Relaxed crystal structures

GdNiBi (F-43m), relaxed in r2SCAN:
{"group": "F-43m", "cell": {"a": 6.491}, "sites": [["Gd", "4a", 0, 0, 0], ["Ni", "4c", 0.25, 0.25, 0.25], ["Bi", "4b", 0.5, 0.5, 0.5]]}

PaNiGa (F-43m), relaxed in r2SCAN:
{"group": "F-43m", "cell": {"a": 6.168}, "sites": [["Pa", "4a", 0, 0, 0], ["Ni", "4c", 0.25, 0.25, 0.25], ["Ga", "4b", 0.5, 0.5, 0.5]]}

VNiGa (F-43m), relaxed in r2SCAN:
{"group": "F-43m", "cell": {"a": 5.517}, "sites": [["V", "4a", 0, 0, 0], ["Ni", "4c", 0.25, 0.25, 0.25], ["Ga", "4b", 0.5, 0.5, 0.5]]}
